Relaxed structures from a DFT study of one Mo atom on free-standing pristine monolayer h-BN, at 6% biaxial tension

They can include metastable forms and reference structures, such as a clean host or a free molecule. Learned potentials proposed many of the starting structures, and made any amorphous part.

A slab (B36MoN36), relaxed in r2SCAN+rVV10:
73
Lattice="15.8962 0 0 -7.9481 13.7665 0 0 0 14" pbc="T T F"
N 1.305 0.782 5.612
N 3.956 0.774 5.615
N 6.605 0.773 5.616
N 9.253 0.773 5.616
N 11.902 0.773 5.616
N 14.551 0.774 5.615
B -0.023 1.544 5.613
B 2.633 1.544 5.613
B 5.281 1.539 5.616
B 7.929 1.538 5.616
B 10.578 1.538 5.616
B 13.226 1.539 5.616
N -0.021 3.07 5.613
N 2.631 3.07 5.613
N 5.28 3.068 5.616
N 7.929 3.068 5.616
N 10.578 3.068 5.616
N 13.227 3.068 5.616
B -1.346 3.834 5.615
B 1.305 3.834 5.615
B 3.956 3.834 5.615
B 6.605 3.833 5.616
B 9.253 3.832 5.616
B 11.902 3.833 5.616
N -1.345 5.362 5.615
N 1.305 5.362 5.615
N 3.955 5.362 5.615
N 6.604 5.362 5.616
N 9.253 5.362 5.617
N 11.903 5.362 5.616
B -2.669 6.127 5.616
B -0.02 6.127 5.615
B 2.63 6.127 5.615
B 5.28 6.127 5.616
B 7.929 6.126 5.617
B 10.578 6.126 5.617
N -2.669 7.656 5.616
N -0.019 7.656 5.615
N 2.63 7.656 5.615
N 5.279 7.656 5.616
N 7.929 7.655 5.618
N 10.578 7.655 5.618
B -3.993 8.419 5.617
B -1.344 8.421 5.616
B 1.305 8.421 5.616
B 3.954 8.421 5.616
B 6.603 8.419 5.617
B 9.253 8.419 5.619
N -3.992 9.948 5.616
N 6.603 9.948 5.616
N 9.253 9.949 5.618
N -1.344 9.95 5.616
N 1.305 9.951 5.616
N 3.954 9.95 5.616
B -5.315 10.71 5.616
B -2.667 10.714 5.616
B -0.019 10.715 5.616
B 2.63 10.715 5.616
B 5.278 10.714 5.616
B 7.926 10.71 5.616
N -5.311 12.241 5.613
N -2.667 12.245 5.615
N -0.019 12.245 5.616
N 2.629 12.245 5.616
N 5.277 12.245 5.615
N 7.922 12.241 5.614
B -6.643 13.008 5.648
B -3.988 13.01 5.614
B -1.342 13.01 5.616
B 1.305 13.01 5.616
B 3.953 13.01 5.616
B 6.598 13.01 5.614
Mo -6.64 13.194 8.388

A slab (B36MoN36, net moment 4 μB), relaxed in r2SCAN+rVV10:
73
Lattice="15.8962 0 0 -7.9481 13.7665 0 0 0 14" pbc="T T F"
N 1.331 0.76 5.616
N 3.975 0.765 5.619
N 6.623 0.765 5.621
N 9.271 0.765 5.621
N 11.918 0.765 5.619
N 14.563 0.76 5.616
B 2.655 1.53 5.618
B 5.3 1.53 5.621
B 7.947 1.53 5.621
B 10.594 1.53 5.621
B 13.239 1.53 5.618
N -0.001 3.068 5.616
N 2.65 3.06 5.62
N 5.298 3.06 5.621
N 7.947 3.06 5.621
N 10.595 3.06 5.621
N 13.244 3.06 5.62
B -1.329 3.83 5.618
B 1.327 3.83 5.618
B 3.975 3.825 5.622
B 6.623 3.825 5.622
B 9.271 3.825 5.622
B 11.919 3.825 5.622
N -1.327 5.356 5.619
N 1.325 5.356 5.619
N 3.973 5.354 5.621
N 6.622 5.354 5.621
N 9.271 5.354 5.621
N 11.92 5.354 5.621
B -2.652 6.12 5.621
B -0.001 6.12 5.62
B 2.649 6.12 5.621
B 5.298 6.119 5.622
B 7.947 6.119 5.622
B 10.596 6.119 5.622
N -2.651 7.649 5.621
N -0.001 7.649 5.621
N 2.648 7.649 5.621
N 5.298 7.648 5.621
N 7.947 7.648 5.621
N 10.596 7.648 5.621
B -3.976 8.413 5.621
B -1.326 8.413 5.621
B 1.324 8.413 5.621
B 3.973 8.413 5.621
B 6.622 8.412 5.622
B 9.271 8.412 5.622
N -3.975 9.942 5.621
N -1.326 9.943 5.621
N 1.323 9.943 5.621
N 3.973 9.942 5.621
N 6.622 9.942 5.621
N 9.272 9.942 5.621
B -5.299 10.705 5.621
B -2.65 10.707 5.621
B -0.001 10.707 5.621
B 2.648 10.707 5.621
B 5.297 10.705 5.621
B 7.947 10.705 5.622
N -5.299 12.235 5.619
N -2.65 12.237 5.62
N -0.001 12.237 5.621
N 2.648 12.237 5.621
N 5.296 12.235 5.619
N 7.947 12.235 5.62
B -6.622 12.996 5.618
B -3.974 13.001 5.62
B -1.326 13.002 5.621
B 1.323 13.002 5.621
B 3.971 13.001 5.62
B 6.619 12.996 5.618
B -0.001 1.53 5.653
Mo -0.003 1.531 8.384

A slab (B36MoN36, net moment 4 μB), relaxed in r2SCAN+rVV10:
73
Lattice="15.8962 0 0 -7.9481 13.7665 0 0 0 14" pbc="T T F"
N 1.325 0.765 5.596
N 3.976 0.765 5.602
N 6.624 0.765 5.605
N 9.272 0.765 5.606
N 11.921 0.765 5.605
N 14.568 0.765 5.602
B -0.009 1.535 5.607
B 2.658 1.535 5.606
B 5.302 1.531 5.605
B 7.949 1.53 5.606
B 10.596 1.53 5.606
B 13.243 1.531 5.605
N -0.002 3.062 5.602
N 2.65 3.062 5.602
N 5.299 3.06 5.605
N 7.948 3.06 5.606
N 10.597 3.06 5.606
N 13.245 3.06 5.605
B -1.328 3.827 5.605
B 1.324 3.827 5.604
B 3.976 3.827 5.605
B 6.624 3.825 5.606
B 9.272 3.825 5.606
B 11.921 3.825 5.606
N -1.326 5.355 5.605
N 1.324 5.354 5.604
N 3.974 5.354 5.605
N 6.623 5.354 5.606
N 9.272 5.354 5.606
N 11.921 5.354 5.606
B -2.651 6.119 5.606
B -0.001 6.119 5.606
B 2.65 6.119 5.605
B 5.299 6.119 5.606
B 7.948 6.118 5.606
B 10.597 6.119 5.606
N -2.65 7.648 5.606
N -0.001 7.648 5.605
N 2.649 7.648 5.605
N 5.299 7.648 5.606
N 7.948 7.648 5.606
N 10.597 7.648 5.606
B -3.975 8.412 5.606
B -1.325 8.413 5.606
B 1.324 8.413 5.606
B 3.974 8.413 5.606
B 6.623 8.412 5.606
B 9.272 8.412 5.606
N -3.974 9.942 5.605
N -1.325 9.943 5.605
N 1.324 9.943 5.605
N 3.974 9.943 5.605
N 6.623 9.942 5.605
N 9.272 9.941 5.605
B -5.298 10.704 5.605
B -2.65 10.707 5.606
B 0 10.707 5.606
B 2.649 10.707 5.606
B 5.298 10.707 5.605
B 7.947 10.704 5.605
N -5.298 12.235 5.602
N -2.65 12.237 5.604
N 0 12.237 5.605
N 2.649 12.237 5.605
N 5.298 12.237 5.604
N 7.946 12.235 5.602
B -6.624 12.992 5.607
B -3.972 13.001 5.604
B -1.324 13.002 5.606
B 1.324 13.002 5.606
B 3.973 13.002 5.605
B 6.621 13 5.604
Mo 1.26 0.76 8.404

A slab (B36MoN36, net moment 4 μB), relaxed in r2SCAN+rVV10:
73
Lattice="15.8962 0 0 -7.9481 13.7665 0 0 0 14" pbc="T T F"
N 1.339 0.756 5.614
N 3.984 0.76 5.617
N 6.631 0.761 5.619
N 9.279 0.761 5.619
N 11.926 0.76 5.617
N 14.571 0.756 5.615
B 2.663 1.526 5.616
B 5.308 1.526 5.619
B 7.955 1.526 5.619
B 10.602 1.526 5.619
B 13.247 1.526 5.617
N 0.007 3.064 5.615
N 2.658 3.056 5.618
N 5.306 3.055 5.619
N 7.955 3.055 5.619
N 10.603 3.055 5.619
N 13.252 3.056 5.619
B -1.321 3.825 5.617
B 1.334 3.825 5.617
B 3.983 3.821 5.62
B 6.631 3.82 5.62
B 9.279 3.82 5.62
B 11.927 3.821 5.62
N 6.631 5.35 5.619
N 9.279 5.349 5.619
N 11.928 5.35 5.619
N -1.319 5.352 5.617
N 1.333 5.352 5.617
N 3.982 5.35 5.619
B -2.644 6.116 5.619
B 0.007 6.116 5.618
B 2.658 6.116 5.619
B 5.306 6.114 5.62
B 7.955 6.114 5.62
B 10.604 6.114 5.62
N -2.643 7.644 5.619
N 0.007 7.644 5.619
N 2.657 7.644 5.619
N 5.306 7.644 5.619
N 7.955 7.643 5.619
N 10.604 7.644 5.619
B -3.968 8.408 5.619
B -1.318 8.409 5.619
B 1.332 8.409 5.619
B 3.981 8.408 5.619
B 6.63 8.408 5.62
B 9.28 8.408 5.62
N -3.967 9.938 5.619
N -1.318 9.938 5.619
N 1.332 9.938 5.619
N 3.981 9.938 5.619
N 6.63 9.937 5.619
N 9.28 9.937 5.619
B -5.291 10.701 5.619
B -2.642 10.703 5.619
B 0.007 10.703 5.619
B 2.656 10.703 5.619
B 5.305 10.701 5.619
B 7.955 10.701 5.62
N -5.29 12.23 5.617
N -2.642 12.232 5.619
N 0.007 12.233 5.619
N 2.656 12.232 5.619
N 5.304 12.231 5.617
N 7.955 12.231 5.618
B -6.613 12.992 5.616
B -3.966 12.996 5.618
B -1.317 12.997 5.619
B 1.331 12.998 5.619
B 3.979 12.997 5.618
B 6.627 12.992 5.617
B 0.006 1.526 5.651
Mo 0.074 1.463 8.386

A slab (B36MoN36), relaxed in r2SCAN+rVV10:
73
Lattice="15.8962 0 0 -7.9481 13.7665 0 0 0 14" pbc="T T F"
N -0.078 3.253 6.247
B -1.39 3.951 6.247
N 6.58 0.76 6.334
N 9.224 0.785 6.305
N 11.85 0.835 6.298
N 14.427 0.986 6.316
B 7.895 1.536 6.316
B 10.532 1.569 6.294
B 13.124 1.682 6.282
B -0.102 1.796 6.319
N 2.614 3.134 6.329
N 5.248 3.056 6.336
N 7.898 3.057 6.31
N 10.542 3.087 6.283
N 13.17 3.171 6.258
B 6.577 3.814 6.318
B 9.224 3.826 6.292
B 1.296 3.93 6.288
B 3.945 3.856 6.323
B 11.862 3.878 6.267
N 6.591 5.338 6.309
N 9.245 5.334 6.283
N -1.347 5.432 6.261
N 1.32 5.43 6.287
N 3.958 5.382 6.312
N 11.901 5.37 6.265
B -2.659 6.143 6.263
B 5.285 6.121 6.313
B 7.925 6.088 6.297
B 10.589 6.087 6.266
B -0.001 6.179 6.276
B 2.654 6.168 6.304
N -2.617 7.633 6.263
N 5.296 7.646 6.324
N 7.948 7.59 6.304
N 10.634 7.569 6.252
N 0.021 7.686 6.286
N 2.666 7.691 6.313
B -3.926 8.337 6.253
B 9.32 8.289 6.277
B -1.296 8.42 6.278
B 1.349 8.45 6.304
B 3.995 8.441 6.332
B 6.626 8.377 6.343
N 9.377 9.744 6.34
N -3.879 9.826 6.266
N -1.282 9.938 6.289
N 1.352 9.972 6.31
B -2.596 10.666 6.296
B 0.027 10.723 6.302
B 2.669 10.744 6.327
N -2.606 12.207 6.328
N 0.004 12.247 6.308
N 2.63 12.274 6.315
B -1.32 12.999 6.32
B 1.303 13.027 6.309
B 3.918 13.06 6.321
N 3.905 0.739 6.426
B 5.233 1.515 6.363
B 2.565 1.608 6.433
N 6.65 9.889 6.441
N 4.005 9.981 6.355
B -5.173 10.507 6.368
B 5.338 10.734 6.419
N 5.249 12.32 6.4
B -3.928 12.929 6.437
N 1.161 1.096 6.543
N -5.09 11.985 6.568
B 6.379 13.276 6.598
B 8.065 10.434 6.663
B -6.297 12.315 7.222
N 8.37 11.649 7.328
Mo -7.761 13.589 7.753

A slab (B36MoN36), relaxed in r2SCAN+rVV10:
73
Lattice="15.8962 0 0 -7.9481 13.7665 0 0 0 14" pbc="T T F"
N 0.072 3.247 6.247
B 1.383 3.945 6.248
N 4.04 0.829 6.298
N 6.665 0.778 6.306
N 9.31 0.753 6.335
N 1.462 0.98 6.316
B 7.994 1.53 6.316
B 5.358 1.563 6.294
B 2.765 1.676 6.282
B 0.096 1.789 6.318
N 10.642 3.05 6.337
N 5.347 3.08 6.284
N 7.992 3.05 6.31
N 13.276 3.127 6.33
N 2.719 3.164 6.258
B 6.665 3.82 6.292
B 9.312 3.808 6.318
B 11.945 3.85 6.324
B -1.303 3.923 6.289
B 4.028 3.872 6.268
N 6.645 5.327 6.284
N 9.298 5.332 6.31
N -1.327 5.424 6.288
N 1.34 5.426 6.262
N 3.988 5.363 6.265
N 11.931 5.376 6.313
B 2.652 6.137 6.263
B 5.301 6.08 6.266
B 7.965 6.081 6.297
B 10.604 6.115 6.314
B -2.661 6.162 6.305
B -0.006 6.173 6.277
N 2.61 7.627 6.263
N 5.256 7.562 6.252
N 7.942 7.584 6.304
N 10.594 7.639 6.324
N -2.672 7.684 6.314
N -0.028 7.679 6.286
B 3.919 8.33 6.253
B 6.57 8.283 6.277
B -4.002 8.434 6.333
B -1.356 8.444 6.304
B 1.289 8.414 6.278
B 9.263 8.371 6.343
N 6.513 9.737 6.34
N 3.872 9.82 6.266
N 1.276 9.931 6.29
N -1.359 9.965 6.311
B -2.676 10.737 6.328
B -0.034 10.716 6.303
B 2.59 10.659 6.296
N -0.011 12.241 6.309
N 2.599 12.201 6.328
N -2.636 12.267 6.316
B -1.31 13.021 6.309
B 1.313 12.992 6.32
B -3.924 13.054 6.321
N 11.985 0.733 6.427
B 10.656 1.509 6.364
B 13.324 1.601 6.434
N 9.24 9.883 6.442
N -4.012 9.975 6.356
B 5.167 10.5 6.368
B -5.344 10.727 6.419
N -5.256 12.313 6.4
B 3.921 12.923 6.438
N 14.729 1.089 6.543
N 5.083 11.978 6.568
B -6.385 13.269 6.599
B 7.824 10.428 6.663
B 6.291 12.309 7.222
N 7.52 11.643 7.327
Mo 7.754 13.583 7.753
